Relaxed crystal structures

Ni3O2(AsO4) (P-1), relaxed in r2SCAN+U:
{"group": "P-1", "cell": {"a": 5.02, "b": 5.659, "c": 8.482, "alpha": 89.18, "beta": 64.8, "gamma": 73.67}, "sites": [["Ni", "1b", 0, 0, 0.5], ["Ni", "1g", 0, 0.5, 0.5], ["Ni", "2i", 0.6497, 0.8446, 0.3253], ["Ni", "2i", 0.337, 0.6739, 0.1515], ["As", "2i", -0.0107, 0.2611, 0.1246], ["O", "2i", 0.31, 0.1777, 0.9313], ["O", "2i", 0.6723, 0.3371, 0.0879], ["O", "2i", -0.0095, 0.0147, 0.2431], ["O", "2i", -0.0104, 0.4989, 0.2483], ["O", "2i", 0.2952, 0.1654, 0.453], ["O", "2i", 0.706, 0.3054, 0.604]]}

Ni3O2(AsO4) (P2/m), relaxed in r2SCAN+U:
{"group": "P2/m", "cell": {"a": 5.137, "b": 8.508, "c": 5.136, "beta": 109.59}, "sites": [["Ni", "1a", 0, 0, 0], ["Ni", "1e", 0.5, 0.5, 0], ["Ni", "2j", 0.5, 0.1632, 0], ["Ni", "2k", 0, 0.1726, 0.5], ["As", "2i", 0, 0.3363, 0], ["O", "2m", 0.2199, 0, 0.7767], ["O", "4o", 0.2237, 0.3269, 0.7939], ["O", "4o", 0.2082, 0.1675, 0.2141], ["O", "2n", 0.217, 0.5, 0.2013]]}
